Relaxed structures from a DFT study of a single Co adatom on Co(0001) with a quarter monolayer of S

They can include metastable forms and reference structures, such as a clean host or a free molecule. Learned potentials proposed many of the starting structures, and made any amorphous part.

A clean slab (Co64S4, net moment 114.9 μB), relaxed in r2SCAN+rVV10 with the first 32 atoms held:
68
Lattice="9.8556 0 0 4.9278 8.5352 0 0 0 23.1" pbc="T T F"
Co 0 0 2
Co 2.464 0 2
Co 4.928 0 2
Co 7.392 0 2
Co 1.232 2.134 2
Co 3.696 2.134 2
Co 6.16 2.134 2
Co 8.624 2.134 2
Co 2.464 4.268 2
Co 4.928 4.268 2
Co 7.392 4.268 2
Co 9.856 4.268 2
Co 3.696 6.401 2
Co 6.16 6.401 2
Co 8.624 6.401 2
Co 11.088 6.401 2
Co 2.464 1.423 4.003
Co 4.928 1.423 4.003
Co 7.392 1.423 4.003
Co 9.856 1.423 4.003
Co 3.696 3.556 4.003
Co 6.16 3.556 4.003
Co 8.624 3.556 4.003
Co 11.088 3.556 4.003
Co 4.928 5.69 4.003
Co 7.392 5.69 4.003
Co 9.856 5.69 4.003
Co 12.319 5.69 4.003
Co 6.16 7.824 4.003
Co 8.624 7.824 4.003
Co 11.088 7.824 4.003
Co 13.551 7.824 4.003
Co 0 0 6.07
Co 2.464 0.003 6.058
Co 4.928 0 6.07
Co 7.392 0.003 6.058
Co 1.234 2.132 6.058
Co 3.694 2.132 6.058
Co 6.162 2.132 6.058
Co 8.621 2.132 6.058
Co 2.464 4.268 6.07
Co 4.928 4.27 6.058
Co 7.392 4.268 6.07
Co 9.856 4.27 6.058
Co 3.698 6.4 6.058
Co 6.157 6.4 6.058
Co 8.626 6.4 6.058
Co 11.085 6.4 6.058
Co 2.464 1.423 7.974
Co 7.392 1.423 7.974
Co 4.928 1.464 8.021
Co 9.856 1.464 8.021
Co 3.732 3.536 8.021
Co 6.124 3.536 8.021
Co 8.659 3.536 8.021
Co 11.052 3.536 8.021
Co 4.928 5.69 7.974
Co 7.392 5.731 8.021
Co 9.856 5.69 7.974
Co 12.319 5.731 8.021
Co 6.196 7.803 8.021
Co 8.588 7.803 8.021
Co 11.123 7.803 8.021
Co 13.516 7.803 8.021
S 0 0 9.655
S 4.928 0 9.655
S 2.464 4.268 9.655
S 7.392 4.268 9.655

A clean slab (Co64S4, net moment 109.3 μB), relaxed in RPBE with the first 32 atoms held:
68
Lattice="10.0624 0 0 5.0312 8.7143 0 0 0 23.5846" pbc="T T F"
Co 0 0 2.042
Co 2.516 0 2.042
Co 5.031 0 2.042
Co 7.547 0 2.042
Co 1.258 2.179 2.042
Co 3.773 2.179 2.042
Co 6.289 2.179 2.042
Co 8.805 2.179 2.042
Co 2.516 4.357 2.042
Co 5.031 4.357 2.042
Co 7.547 4.357 2.042
Co 10.062 4.357 2.042
Co 3.773 6.536 2.042
Co 6.289 6.536 2.042
Co 8.805 6.536 2.042
Co 11.32 6.536 2.042
Co 2.516 1.452 4.087
Co 5.031 1.452 4.087
Co 7.547 1.452 4.087
Co 10.062 1.452 4.087
Co 3.773 3.631 4.087
Co 6.289 3.631 4.087
Co 8.805 3.631 4.087
Co 11.32 3.631 4.087
Co 5.031 5.809 4.087
Co 7.547 5.81 4.087
Co 10.062 5.809 4.087
Co 12.578 5.81 4.087
Co 6.289 7.988 4.087
Co 8.805 7.988 4.087
Co 11.32 7.988 4.087
Co 13.836 7.988 4.087
Co 0 0 6.169
Co 2.516 0.005 6.16
Co 5.031 0 6.169
Co 7.547 0.005 6.16
Co 1.262 2.176 6.16
Co 3.769 2.176 6.16
Co 6.293 2.176 6.16
Co 8.8 2.176 6.16
Co 2.516 4.357 6.169
Co 5.031 4.362 6.16
Co 7.547 4.357 6.169
Co 10.062 4.362 6.16
Co 3.778 6.533 6.16
Co 6.285 6.533 6.16
Co 8.809 6.533 6.16
Co 11.316 6.533 6.16
Co 2.516 1.452 8.122
Co 7.547 1.452 8.122
Co 5.031 5.809 8.122
Co 10.062 5.809 8.122
Co 5.031 1.501 8.159
Co 10.062 1.501 8.159
Co 3.816 3.606 8.159
Co 6.247 3.606 8.159
Co 8.847 3.606 8.159
Co 11.278 3.606 8.159
Co 7.547 5.858 8.159
Co 12.578 5.858 8.159
Co 6.331 7.964 8.159
Co 8.762 7.964 8.159
Co 11.363 7.964 8.159
Co 13.794 7.964 8.159
S 0 0 9.774
S 5.031 0 9.774
S 2.516 4.357 9.774
S 7.547 4.357 9.774
